Relaxed structures from a DFT study of the I2 stacking fault on (0001) in a random wurtzite Ga0.75Sc0.25N alloy

They can include metastable forms and reference structures, such as a clean host or a free molecule. Learned potentials proposed many of the starting structures, and made any amorphous part.

The alloy (54 Ga, 72 N and 18 Sc atoms), relaxed in r2SCAN:
144
Lattice="9.8221 -5.6708 0 0 11.3416 0 1.637 -0.9451 15.6992" pbc="T T T"
Sc 9.794 3.766 0.184
Sc 4.869 6.655 0.243
Ga 8.203 -4.686 0.295
Ga 6.588 -1.928 0.274
Ga 8.17 0.898 0.274
Ga 1.69 1.015 0.317
Ga 4.919 0.953 0.279
Ga 0.058 3.76 0.285
Ga 3.253 3.772 0.283
Sc 6.499 3.754 0.254
Ga 1.594 6.582 0.282
Ga 3.25 9.435 0.303
N 6.566 -2.037 2.214
N 9.976 -1.949 2.235
N 8.164 1.037 2.238
N 4.95 1.066 2.224
N 3.212 9.318 2.237
N 1.698 1.059 2.278
N 3.318 3.809 2.253
N 6.525 3.848 2.333
N 9.688 3.776 2.255
N 1.6 6.606 2.258
N 4.879 6.596 2.331
N 8.184 6.606 2.265
Sc 4.891 -0.976 2.791
Sc 8.24 -0.989 2.791
Ga 9.826 -3.797 2.874
Ga 3.342 1.942 2.89
Ga 9.791 1.936 2.877
Ga 6.566 1.973 2.893
Ga 1.704 4.727 2.867
Ga 4.904 4.744 2.935
Ga 8.143 4.747 2.938
Ga 3.236 7.511 2.927
Ga 6.53 7.496 2.916
Sc 1.583 10.407 2.883
N 9.72 -3.862 4.846
N 6.604 1.973 4.849
N 9.826 2.041 4.845
N 1.761 4.758 4.826
N 8.238 -1.06 4.859
N 4.83 -1.01 4.909
N 3.428 1.822 4.865
N 4.911 4.749 4.894
N 8.156 4.766 4.919
N 6.49 7.533 4.881
N 3.241 7.585 4.896
N 1.607 -0.906 4.997
Sc 1.666 2.773 5.432
Ga 8.13 -2.914 5.494
Sc 6.573 -0.03 5.5
Sc 9.878 0.061 5.483
Ga 4.983 2.871 5.48
Ga 8.189 2.901 5.508
Ga 3.312 5.719 5.507
Ga 6.522 5.673 5.531
Ga 4.878 8.483 5.53
Ga 3.267 -0.031 5.562
Ga 9.771 5.663 5.575
Ga 1.635 8.556 5.554
N 5.024 2.902 7.433
N 8.073 -2.915 7.46
N 4.906 -2.828 7.516
N 1.637 2.758 7.492
N 8.181 2.842 7.488
N 6.508 5.668 7.497
N 3.277 5.794 7.465
N 1.623 8.515 7.544
N 6.689 -0.068 7.566
N 3.204 -0.048 7.567
N 9.854 0.089 7.551
N 9.756 5.666 7.577
Sc 9.768 -1.91 8.15
Sc 4.986 0.958 8.109
Sc 3.308 3.817 8.135
Ga 6.587 3.812 8.139
Ga 9.788 3.755 8.124
Ga 4.906 6.641 8.138
Ga 8.085 6.613 8.131
Ga 3.27 9.415 8.148
Ga 6.545 -1.927 8.168
Ga 1.595 0.926 8.15
Ga 8.236 0.977 8.176
Ga 1.655 6.637 8.152
N 8.219 0.946 10.143
N 5.06 1.05 10.147
N 1.616 1.062 10.122
N 9.721 3.692 10.065
N 6.552 3.814 10.126
N 1.644 6.449 10.105
N 4.885 6.583 10.108
N 8.005 6.701 10.083
N 3.345 9.371 10.118
N 6.558 -1.87 10.158
N 9.794 -1.901 10.212
N 3.309 3.775 10.207
Sc 9.72 5.681 10.639
Sc 3.343 0.042 10.673
Sc 1.603 8.413 10.746
Ga 4.954 8.45 10.731
Ga 8.171 -2.832 10.786
Ga 6.598 0.033 10.757
Ga 9.814 -0.038 10.772
Ga 8.136 2.814 10.765
Ga 1.642 2.907 10.791
Ga 4.95 2.879 10.792
Ga 3.284 5.639 10.776
Ga 6.496 5.683 10.767
N 8.306 -2.9 12.737
N 9.8 -0.018 12.735
N 3.377 0.069 12.731
N 6.568 0.093 12.712
N 8.145 2.824 12.746
N 4.91 2.879 12.743
N 1.665 2.967 12.745
N 9.745 5.603 12.704
N 3.265 5.675 12.732
N 4.964 8.396 12.675
N 6.53 5.664 12.756
N 1.549 8.441 12.857
Ga 8.197 0.942 13.348
Sc 1.625 0.976 13.345
Sc 3.318 -1.896 13.358
Sc 6.603 -1.895 13.371
Ga 9.856 -1.877 13.391
Ga 4.964 1.014 13.366
Ga 3.297 3.818 13.374
Ga 6.522 3.781 13.353
Ga 9.75 3.779 13.359
Ga 1.608 6.536 13.381
Ga 4.877 6.586 13.353
Ga 8.197 6.583 13.354
N 8.266 -4.687 15.302
N 8.198 0.815 15.293
N 4.944 0.967 15.34
N 3.285 3.768 15.344
N 6.436 3.758 15.29
N 9.763 3.893 15.3
N 1.603 6.465 15.32
N 4.765 6.67 15.302
N 9.852 -1.929 15.393
N 3.356 -1.797 15.443
N 1.671 0.947 15.425
N 6.555 -1.916 15.484

The alloy (54 Ga, 72 N and 18 Sc atoms), relaxed in r2SCAN:
144
Lattice="9.8221 -5.6708 0 0 11.3416 0 -1.637 -0.9451 15.692" pbc="T T T"
Sc 9.783 3.754 0.191
Sc 4.87 6.653 0.241
Ga 8.219 -4.686 0.318
Ga 6.618 -1.936 0.282
Ga 8.16 0.904 0.275
Ga 1.699 1.01 0.304
Ga 4.915 0.971 0.297
Ga 0.059 3.76 0.288
Ga 3.246 3.788 0.287
Sc 6.494 3.76 0.266
Ga 1.585 6.578 0.287
Ga 3.247 9.423 0.308
N 6.632 -2.051 2.221
N 3.219 -2.042 2.24
N 4.935 1.092 2.246
N 8.132 1.057 2.233
N 0.154 3.718 2.235
N 8.222 -4.735 2.301
N 1.728 1.037 2.251
N 3.299 3.849 2.254
N 6.51 3.873 2.345
N 1.578 6.599 2.262
N 4.875 6.594 2.324
N -0.156 9.413 2.267
Sc 4.932 -0.99 2.713
Sc 1.569 -0.965 2.847
Sc 8.272 -0.946 2.808
Ga 6.533 -3.863 2.911
Ga 0.084 1.874 2.879
Ga 3.316 1.991 2.881
Ga 6.543 2.003 2.907
Ga 1.675 4.732 2.894
Ga 3.221 7.491 2.922
Ga -0.051 7.576 2.901
Ga 8.141 4.744 2.954
Ga 4.89 4.756 2.961
N 4.954 -1.059 4.807
N 3.333 1.99 4.836
N 6.447 -3.867 4.871
N 8.305 -0.924 4.883
N 0.15 1.81 4.858
N 6.555 2.041 4.867
N 1.649 4.754 4.861
N 4.875 4.757 4.934
N 8.156 4.768 4.939
N 3.198 7.53 4.885
N -0.026 7.587 4.879
N 1.556 -1.007 4.953
Ga 4.847 -2.906 5.476
Sc 8.215 -2.911 5.46
Sc 3.306 -0.02 5.485
Sc 6.587 0.052 5.487
Ga 1.707 2.873 5.463
Ga 4.914 2.898 5.522
Ga 8.189 2.888 5.537
Ga 0.049 5.724 5.505
Ga 3.248 5.674 5.535
Ga 1.6 8.483 5.546
Ga -0.015 -0.034 5.562
Ga 6.497 5.654 5.567
N 4.799 -2.911 7.447
N 1.747 2.903 7.419
N 8.188 -2.922 7.515
N 4.904 2.839 7.497
N 8.175 2.849 7.531
N 3.234 5.668 7.5
N 0.014 5.802 7.463
N 1.632 8.514 7.527
N -0.081 -0.054 7.562
N 3.417 -0.065 7.555
N 6.574 0.086 7.555
N 6.486 5.657 7.57
Sc 1.707 0.956 8.096
Ga 8.204 0.967 8.14
Sc 0.035 3.823 8.131
Ga 3.309 3.811 8.137
Ga 6.515 3.751 8.124
Ga 1.637 6.644 8.146
Ga 4.815 6.615 8.123
Ga 8.14 -4.753 8.159
Ga 3.273 -1.923 8.163
Sc 6.494 -1.912 8.151
Ga 4.958 0.976 8.179
Ga -0.005 9.413 8.152
N 8.163 -4.615 10.13
N 8.192 0.779 10.097
N 4.942 0.945 10.144
N 1.786 1.048 10.137
N 6.448 3.689 10.063
N 3.277 3.814 10.124
N 1.613 6.586 10.114
N 4.733 6.702 10.078
N 0.071 9.37 10.123
N 3.284 -1.869 10.154
N 6.517 -1.903 10.213
N 0.035 3.776 10.202
Sc 6.444 5.678 10.64
Sc 0.071 0.041 10.675
Sc 8.15 2.741 10.746
Ga 1.684 8.453 10.735
Ga 4.893 -2.831 10.787
Ga 8.19 -2.765 10.785
Ga 3.322 0.03 10.756
Ga 6.539 -0.037 10.767
Ga 4.862 2.813 10.762
Ga 1.675 2.878 10.786
Ga 0.01 5.641 10.771
Ga 3.224 5.684 10.765
N 5.028 -2.898 12.742
N 8.213 -2.704 12.738
N 6.524 -0.015 12.73
N 0.105 0.067 12.734
N 3.293 0.087 12.712
N 4.871 2.825 12.743
N 1.636 2.88 12.736
N 6.471 5.601 12.704
N -0.01 5.677 12.726
N 1.698 8.4 12.682
N 3.259 5.665 12.756
N 8.094 2.77 12.858
Sc 8.173 -4.694 13.34
Ga 4.92 0.944 13.344
Ga 3.248 3.78 13.348
Ga 1.602 6.585 13.349
Sc 3.331 -1.893 13.396
Ga 6.584 -1.874 13.384
Ga 8.154 0.864 13.376
Ga 1.693 1.017 13.363
Ga 0.022 3.819 13.365
Ga 6.473 3.78 13.362
Ga 4.926 6.582 13.357
Sc 0.042 9.442 13.358
N 5.003 -4.693 15.307
N 4.917 0.821 15.288
N 8.145 0.791 15.313
N 1.672 0.977 15.335
N 0.006 3.77 15.332
N 3.162 3.759 15.282
N 6.487 3.894 15.306
N 1.487 6.662 15.297
N 6.585 -1.922 15.382
N 0.078 -1.81 15.444
N -1.599 0.945 15.42
N 3.29 -1.915 15.522

The alloy (54 Ga, 72 N and 18 Sc atoms), relaxed in r2SCAN:
144
Lattice="9.8221 -5.6708 0 0 11.3416 0 0 1.8903 15.701" pbc="T T T"
Sc 9.789 3.757 0.184
Sc 4.879 6.657 0.235
Ga 8.208 -4.668 0.297
Ga 6.586 -1.921 0.267
Ga 8.172 0.889 0.261
Ga 1.674 1.023 0.303
Ga 4.901 0.957 0.28
Sc 6.5 3.749 0.271
Ga 0.046 3.775 0.298
Ga 3.252 3.772 0.283
Ga 1.606 6.572 0.276
Ga 3.256 9.437 0.302
N 6.56 -2.028 2.203
N 8.174 1.02 2.213
N 4.904 1.076 2.229
N 1.633 6.58 2.25
N 3.226 9.319 2.237
N 1.662 1.071 2.252
N 9.691 3.747 2.26
N 0.127 3.758 2.258
N 3.325 3.811 2.254
N 4.914 6.603 2.321
N 8.203 6.636 2.27
N 6.541 3.816 2.362
Sc 4.896 -0.961 2.802
Sc 8.197 -0.976 2.837
Sc 1.584 10.412 2.846
Ga 0.02 1.916 2.906
Ga 6.561 1.913 2.874
Ga 3.269 1.95 2.897
Ga 1.713 4.703 2.89
Ga 4.923 4.753 2.925
Ga 8.157 4.775 2.912
Ga 3.259 7.506 2.91
Ga 6.55 7.517 2.93
Ga 0.005 7.562 2.854
N 6.596 1.757 4.824
N 0.117 7.584 4.82
N 9.797 -3.747 4.9
N 4.845 -0.973 4.912
N 8.098 -1.027 4.918
N 3.194 1.826 4.875
N 1.786 4.647 4.861
N 4.952 4.806 4.876
N 8.187 4.89 4.872
N 3.27 7.577 4.873
N 6.525 7.587 4.907
N 1.61 10.434 4.948
Ga 6.489 -0.078 5.514
Ga 3.244 -0.018 5.549
Ga 1.625 2.794 5.525
Sc 4.938 2.796 5.473
Sc 8.231 2.893 5.459
Sc 0.043 5.612 5.473
Ga 3.336 5.705 5.487
Ga 6.544 5.731 5.525
Ga 4.885 8.505 5.521
Ga 1.671 8.557 5.503
Ga 8.145 -2.859 5.563
Ga 9.82 5.728 5.554
N 3.384 5.735 7.438
N 6.44 -0.07 7.477
N 3.272 0.022 7.531
N 1.561 2.777 7.53
N 5.051 2.763 7.544
N 8.214 2.922 7.531
N 0.016 5.595 7.525
N 6.539 5.676 7.5
N 9.803 5.691 7.545
N 4.874 8.498 7.492
N 1.642 8.627 7.465
N 8.128 -2.855 7.568
Ga 6.454 -1.896 8.122
Ga 9.785 -1.918 8.148
Ga 1.629 0.911 8.149
Sc 3.343 3.787 8.095
Ga 4.947 6.645 8.144
Ga 8.147 6.586 8.133
Ga 0.016 9.476 8.139
Ga 3.272 9.481 8.132
Ga 4.91 0.914 8.176
Sc 8.14 0.93 8.155
Ga 6.595 3.809 8.168
Sc 1.681 6.66 8.152
N 6.371 -1.808 10.077
N 9.805 -1.78 10.121
N 1.704 0.869 10.12
N 6.581 3.78 10.138
N 3.422 3.884 10.137
N 8.084 6.525 10.073
N 4.915 6.649 10.13
N 0.006 9.287 10.098
N 3.249 9.421 10.106
N 8.158 0.936 10.215
N 4.921 0.969 10.165
N 1.675 6.612 10.219
Sc 8.085 -2.827 10.642
Ga 3.315 -0.054 10.73
Sc 1.708 2.877 10.682
Ga 6.534 0.002 10.781
Ga 8.176 2.801 10.772
Ga 4.96 2.871 10.757
Ga 6.499 5.647 10.767
Sc 9.788 5.578 10.751
Ga 0.007 5.74 10.786
Ga 3.315 5.712 10.794
Ga 1.647 8.479 10.776
Ga 4.86 8.519 10.766
N 8.108 -2.905 12.707
N 3.323 -0.109 12.675
N 6.668 -0.066 12.731
N 8.162 2.821 12.736
N 1.739 2.903 12.739
N 4.93 2.933 12.712
N 3.275 5.714 12.745
N 6.509 5.659 12.75
N 0.028 5.803 12.738
N 1.629 8.511 12.732
N 4.894 8.499 12.757
N 9.732 5.607 12.867
Sc 9.807 -1.854 13.345
Ga 6.561 -1.922 13.352
Sc 1.68 0.939 13.368
Sc 4.965 0.942 13.363
Ga 8.218 0.957 13.383
Ga 9.795 3.699 13.382
Ga 6.558 3.779 13.354
Ga 3.326 3.852 13.368
Ga 4.886 6.615 13.357
Ga 8.11 6.616 13.37
Ga 1.659 6.651 13.372
Ga 3.24 9.423 13.352
N 6.631 -1.846 15.298
N 9.795 3.623 15.321
N 6.555 3.651 15.301
N 3.298 3.805 15.337
N 1.646 6.597 15.343
N 4.803 6.589 15.296
N 8.122 6.735 15.317
N 3.133 9.507 15.301
N 8.211 0.906 15.377
N 0.028 3.801 15.422
N 4.915 0.927 15.475
N 1.713 1.036 15.456

The alloy (54 Ga, 72 N and 18 Sc atoms), relaxed in r2SCAN:
144
Lattice="9.8221 -5.6708 0 0 11.3416 0 -1.637 0.9451 15.6892" pbc="T T T"
Sc 9.792 3.757 0.19
Sc 4.873 6.656 0.246
Ga 8.205 -4.687 0.307
Ga 6.586 -1.935 0.273
Ga 8.164 0.904 0.304
Ga 1.688 1.015 0.308
Ga 4.897 0.957 0.323
Ga 0.054 3.769 0.334
Ga 3.247 3.787 0.291
Sc 6.492 3.762 0.252
Ga 1.602 6.58 0.284
Ga 3.258 9.429 0.304
N 6.566 -2.071 2.202
N 1.687 1.047 2.247
N 1.627 6.606 2.25
N 3.236 9.301 2.232
N 4.887 1.077 2.295
N 8.15 1.056 2.284
N 0.14 3.73 2.315
N 3.305 3.846 2.256
N 6.523 3.857 2.323
N 4.909 6.589 2.329
N 8.204 6.584 2.271
N -0.122 9.42 2.259
Sc 4.913 -0.998 2.794
Sc 8.19 -0.976 2.785
Sc 1.603 10.391 2.848
Ga 0.025 1.842 2.88
Ga 3.237 2.003 2.904
Ga 6.521 1.999 2.891
Ga 4.911 4.747 2.942
Ga 8.158 4.72 2.937
Ga 1.704 4.757 2.908
Ga 3.274 7.502 2.926
Ga 6.564 7.474 2.923
Ga 0.017 7.587 2.882
N 8.08 -1.002 4.84
N -0.024 1.717 4.838
N 6.491 2.026 4.828
N 0.143 7.628 4.837
N 1.669 -0.964 4.937
N 4.899 -1.042 4.888
N 3.107 2.013 4.864
N 8.199 4.702 4.911
N 1.731 4.83 4.865
N 4.933 4.761 4.897
N 6.572 7.494 4.885
N 3.328 7.572 4.883
Sc 4.818 0.983 5.445
Sc 8.187 1.003 5.393
Sc 0.009 3.723 5.395
Ga 6.513 -1.976 5.5
Ga 1.604 0.895 5.518
Ga 6.547 3.83 5.519
Ga 3.307 3.87 5.511
Ga 4.928 6.623 5.516
Ga 8.183 6.557 5.533
Ga 1.719 6.673 5.505
Ga 3.277 9.426 5.532
Ga 0.034 9.461 5.526
N 6.524 -2.009 7.467
N 3.273 -1.884 7.506
N 1.614 0.823 7.491
N 4.787 1.017 7.538
N 8.164 1.009 7.462
N -0.048 3.716 7.473
N 6.568 3.784 7.491
N 3.397 3.895 7.467
N 4.942 6.635 7.49
N 8.189 6.57 7.525
N 1.753 6.678 7.471
N -0.003 9.417 7.504
Ga 8.163 -2.87 8.11
Sc 6.496 -0.013 8.128
Sc 1.724 2.823 8.077
Ga 8.182 2.833 8.122
Ga 4.936 2.883 8.143
Sc 0.028 5.69 8.127
Ga 3.338 5.728 8.136
Ga 6.533 5.65 8.107
Ga 1.655 8.519 8.13
Ga 4.87 8.497 8.111
Ga -0.002 11.279 8.13
Ga 3.244 -0.022 8.164
N 8.173 -2.728 10.102
N 8.175 2.69 10.092
N 4.942 2.838 10.122
N 1.786 2.93 10.133
N 6.457 5.596 10.059
N 3.28 5.708 10.126
N 1.609 8.481 10.105
N 4.76 8.585 10.076
N 0.055 11.272 10.115
N 3.276 0.023 10.16
N 6.527 -0.008 10.204
N 0.028 5.667 10.206
Sc 0.075 1.939 10.705
Sc 6.462 7.574 10.678
Ga 1.669 10.349 10.729
Ga 4.9 -0.937 10.773
Ga 8.188 -0.881 10.788
Ga 3.327 1.927 10.761
Ga 6.534 1.853 10.771
Sc 8.146 4.638 10.774
Ga 4.868 4.706 10.754
Ga 1.675 4.767 10.779
Ga -0.002 7.534 10.764
Ga 3.228 7.582 10.755
N 5.032 -1.006 12.734
N 8.208 -0.814 12.743
N 6.519 1.874 12.739
N 3.294 1.988 12.714
N 4.873 4.713 12.746
N 1.633 4.771 12.735
N 6.481 7.495 12.729
N -0.015 7.566 12.725
N 3.259 7.559 12.746
N 1.688 10.29 12.675
N 0.101 1.963 12.757
N 8.097 4.658 12.881
Ga 3.246 5.675 13.34
Ga 1.602 8.476 13.34
Sc 8.174 -2.794 13.37
Sc 0.046 -0.007 13.37
Sc 3.328 -0.001 13.37
Ga 6.581 0.015 13.396
Ga 8.153 2.749 13.387
Ga 4.918 2.832 13.361
Ga 1.696 2.913 13.373
Ga 0.018 5.708 13.368
Ga 6.473 5.667 13.369
Ga 4.921 8.477 13.35
N 4.994 -2.8 15.293
N 4.91 2.702 15.316
N 8.146 2.676 15.327
N 1.67 2.868 15.344
N 0 5.655 15.344
N 3.155 5.655 15.276
N 6.49 5.783 15.305
N 1.493 8.558 15.288
N 6.578 -0.034 15.41
N 0.083 0.086 15.448
N -1.608 2.854 15.443
N 3.282 -0.014 15.486

The alloy (54 Ga, 72 N and 18 Sc atoms), relaxed in r2SCAN:
144
Lattice="9.8221 -5.6708 0 0 11.3416 0 0 -1.8903 15.6951" pbc="T T T"
Sc 6.492 3.762 0.242
Sc 9.792 3.755 0.188
Ga 8.201 -4.686 0.307
Ga 6.588 -1.934 0.272
Ga 8.167 0.902 0.29
Ga 1.689 1.013 0.311
Ga 4.902 0.96 0.325
Ga 0.052 3.772 0.331
Ga 3.249 3.786 0.286
Ga 1.6 6.579 0.278
Sc 4.873 6.657 0.251
Ga 3.252 9.425 0.304
N 3.223 -2.051 2.232
N 6.568 -2.066 2.2
N 3.311 3.842 2.25
N 1.62 6.602 2.243
N 8.198 -4.753 2.274
N 1.689 1.048 2.252
N 4.903 1.081 2.301
N 8.158 1.056 2.259
N 0.135 3.739 2.31
N 9.704 3.744 2.259
N 6.524 3.86 2.312
N 4.908 6.589 2.337
Sc 4.901 -1.002 2.771
Sc 8.186 -0.965 2.791
Ga 6.558 -3.856 2.933
Sc 1.599 -0.952 2.857
Ga 0.022 1.853 2.871
Ga 3.249 2 2.903
Ga 6.55 2.004 2.882
Ga 4.914 4.744 2.944
Ga 8.161 4.718 2.925
Ga 1.711 4.753 2.895
Ga 3.26 7.489 2.925
Ga 0.01 7.581 2.889
N 9.792 -3.926 4.826
N 8.068 -0.99 4.847
N 6.562 2.039 4.817
N 1.752 4.817 4.844
N 6.555 -3.818 4.903
N 4.861 -1.043 4.863
N 3.141 1.996 4.866
N 8.207 4.704 4.891
N 4.939 4.754 4.902
N 3.299 7.539 4.883
N 0.13 7.617 4.85
N 1.662 -0.965 4.95
Sc 4.896 0.99 5.4
Sc 0.024 3.757 5.385
Ga 8.177 -4.787 5.5
Ga 3.263 -1.956 5.521
Ga 6.477 -1.927 5.509
Ga 1.599 0.918 5.492
Sc 8.205 0.983 5.469
Ga 3.312 3.849 5.517
Ga 6.563 3.841 5.521
Ga 1.691 6.64 5.519
Ga 4.914 6.621 5.515
Ga 0.03 9.461 5.538
N 8.159 -4.829 7.463
N 3.249 -2.025 7.492
N 6.423 -1.83 7.485
N 9.813 -1.829 7.452
N 1.565 0.901 7.452
N 5.02 1.046 7.486
N 9.818 3.738 7.532
N 3.394 3.847 7.476
N 6.578 3.803 7.496
N 1.638 6.586 7.5
N 4.909 6.633 7.488
N 8.206 0.942 7.564
Ga 9.795 -5.697 8.106
Sc 8.136 -2.839 8.114
Sc 3.335 -0.02 8.074
Ga 6.561 0.033 8.148
Ga 8.167 2.818 8.131
Sc 1.67 2.862 8.13
Ga 4.974 2.885 8.141
Ga 0.006 5.661 8.138
Ga 3.298 5.69 8.127
Ga 6.504 5.67 8.106
Ga 1.63 8.444 8.134
Ga 4.883 -2.853 8.15
N 9.814 -5.559 10.095
N 4.917 -2.81 10.149
N 6.573 -0.013 10.128
N 3.409 0.089 10.132
N 8.089 2.771 10.081
N 4.916 2.872 10.131
N 0 5.518 10.105
N 3.251 5.647 10.103
N 6.395 5.753 10.07
N 1.69 8.435 10.12
N 8.162 -2.842 10.193
N 1.668 2.83 10.208
Sc 1.703 -0.9 10.714
Sc 8.1 4.749 10.684
Ga 3.31 7.515 10.727
Ga 6.536 -3.77 10.769
Ga 8.173 -0.985 10.772
Ga 4.954 -0.912 10.763
Sc 9.78 1.801 10.777
Ga 3.312 1.927 10.782
Ga 6.503 1.865 10.756
Ga 0.003 1.956 10.784
Ga 1.644 4.696 10.769
Ga 4.868 4.746 10.755
N 6.668 -3.84 12.731
N 8.157 -0.963 12.739
N 4.927 -0.852 12.717
N 3.271 1.932 12.738
N 6.51 1.875 12.748
N 0.023 2.02 12.741
N 1.628 4.729 12.729
N 4.898 4.723 12.745
N 8.12 4.663 12.735
N 3.33 7.456 12.675
N 1.735 -0.872 12.766
N 9.736 1.823 12.882
Ga 4.883 2.84 13.34
Ga 3.243 5.641 13.342
Sc 9.811 -5.627 13.381
Sc 4.966 -2.838 13.38
Ga 8.218 -2.822 13.394
Ga 9.792 -0.087 13.384
Ga 6.554 -0.006 13.359
Ga 3.332 0.075 13.379
Ga 8.111 2.833 13.369
Ga 1.656 2.87 13.369
Ga 6.557 5.643 13.353
Sc 1.684 8.497 13.373
N 6.629 -5.634 15.296
N 9.785 -0.159 15.321
N 6.548 -0.135 15.313
N 1.637 2.818 15.345
N 4.792 2.822 15.277
N 8.13 2.949 15.308
N 3.132 5.721 15.29
N 8.214 -2.871 15.404
N 3.309 0.03 15.351
N 4.917 -2.85 15.501
N 1.719 -2.75 15.451
N 0.029 0.019 15.455

The alloy (54 Ga, 72 N and 18 Sc atoms), relaxed in r2SCAN:
144
Lattice="9.8221 -5.6708 0 0 11.3416 0 1.637 0.9451 15.6973" pbc="T T T"
Sc 9.796 3.759 0.181
Ga 8.207 -4.684 0.298
Ga 6.596 -1.933 0.267
Ga 8.161 0.9 0.295
Ga 1.689 1.011 0.297
Ga 4.902 0.958 0.318
Ga 0.05 3.769 0.319
Ga 3.249 3.785 0.288
Sc 6.492 3.761 0.257
Ga 1.6 6.579 0.279
Sc 4.875 6.655 0.25
Ga 3.252 9.425 0.296
N 6.588 -2.061 2.196
N 1.69 1.041 2.235
N 9.707 3.755 2.249
N 1.62 6.605 2.245
N 3.224 9.295 2.225
N 9.955 -1.94 2.292
N 4.898 1.074 2.291
N 8.144 1.054 2.27
N 3.306 3.839 2.255
N 6.519 3.859 2.332
N 4.913 6.588 2.339
N 8.209 6.594 2.263
Sc 4.913 -1.01 2.758
Sc 8.202 -0.968 2.814
Ga 9.857 -3.821 2.871
Ga 9.822 1.918 2.869
Ga 3.247 1.988 2.894
Ga 6.525 1.999 2.901
Ga 8.164 4.731 2.917
Ga 1.695 4.75 2.888
Ga 3.268 7.497 2.923
Ga 6.572 7.487 2.919
Sc 1.604 10.394 2.865
Ga 4.904 4.744 2.956
N 9.823 -3.941 4.829
N 4.898 -1.087 4.845
N 6.492 2.033 4.847
N 9.927 1.968 4.82
N 1.717 4.818 4.835
N 8.105 -0.987 4.88
N 3.142 1.972 4.851
N 8.216 4.73 4.88
N 4.912 4.75 4.925
N 6.584 7.522 4.881
N 3.313 7.552 4.884
N 1.682 10.392 4.965
Sc 9.85 -1.956 5.441
Sc 4.847 0.912 5.431
Ga 6.519 -1.946 5.515
Ga 1.625 0.918 5.543
Sc 8.17 1.012 5.457
Ga 3.259 3.819 5.492
Ga 9.857 3.804 5.514
Ga 6.577 3.865 5.502
Ga 4.947 6.634 5.504
Ga 8.196 6.581 5.512
Ga 1.673 6.667 5.465
Ga 3.282 9.402 5.536
N 3.199 3.741 7.449
N 1.601 6.693 7.415
N 9.8 -1.992 7.524
N 6.54 -1.881 7.495
N 4.881 0.836 7.531
N 1.641 0.912 7.538
N 8.064 1.023 7.545
N 9.835 3.781 7.487
N 6.667 3.895 7.463
N 8.216 6.636 7.486
N 5.027 6.678 7.468
N 3.276 9.41 7.516
Ga 8.137 -2.84 8.118
Ga 3.267 -0.068 8.149
Ga 1.621 2.81 8.134
Sc 4.978 2.845 8.073
Ga 8.202 2.889 8.148
Ga 9.806 5.65 8.104
Sc 3.289 5.713 8.104
Ga 6.61 5.728 8.134
Ga 1.628 8.502 8.11
Ga 4.931 8.517 8.135
Ga 6.516 -0.015 8.169
Sc 9.771 0.001 8.151
N 8.029 -2.762 10.082
N 3.32 -0.087 10.135
N 8.213 2.839 10.126
N 1.644 2.939 10.12
N 5.057 2.935 10.129
N 9.727 5.596 10.057
N 6.552 5.708 10.124
N 1.622 8.348 10.08
N 4.885 8.476 10.109
N 6.552 0.019 10.166
N 9.803 -0.009 10.22
N 3.299 5.668 10.188
Sc 9.74 -3.768 10.677
Ga 4.946 -1 10.735
Sc 3.36 1.926 10.71
Ga 8.173 -0.942 10.78
Ga 6.597 1.927 10.761
Ga 9.804 1.854 10.776
Ga 8.138 4.708 10.756
Ga 1.647 4.789 10.793
Ga 4.945 4.771 10.776
Ga 3.27 7.532 10.76
Ga 6.501 7.577 10.762
Sc 1.586 10.296 10.777
N 9.754 -3.849 12.728
N 4.969 -1.055 12.681
N 8.306 -1.009 12.739
N 9.792 1.876 12.741
N 6.567 1.986 12.715
N 8.145 4.713 12.747
N 4.906 4.772 12.734
N 1.664 4.858 12.745
N 3.259 7.566 12.724
N 3.381 1.96 12.76
N 6.533 7.555 12.751
N 1.545 10.325 12.883
Ga 6.519 5.674 13.345
Ga 4.877 8.472 13.344
Ga 8.194 -2.867 13.354
Sc 3.32 -0.013 13.362
Sc 6.604 -0.002 13.379
Ga 9.856 0.015 13.392
Ga 8.191 2.834 13.362
Sc 1.629 2.875 13.364
Ga 4.972 2.913 13.375
Ga 3.294 5.708 13.372
Ga 9.745 5.666 13.373
Ga 1.604 8.418 13.391
N 8.267 -2.8 15.298
N 8.185 2.704 15.316
N 11.419 2.676 15.329
N 4.947 2.867 15.347
N 3.276 5.655 15.347
N 6.432 5.654 15.283
N 9.762 5.783 15.31
N 4.769 8.553 15.292
N 9.853 -0.032 15.399
N 3.359 0.085 15.437
N 1.669 2.852 15.437
N 6.557 -0.017 15.501
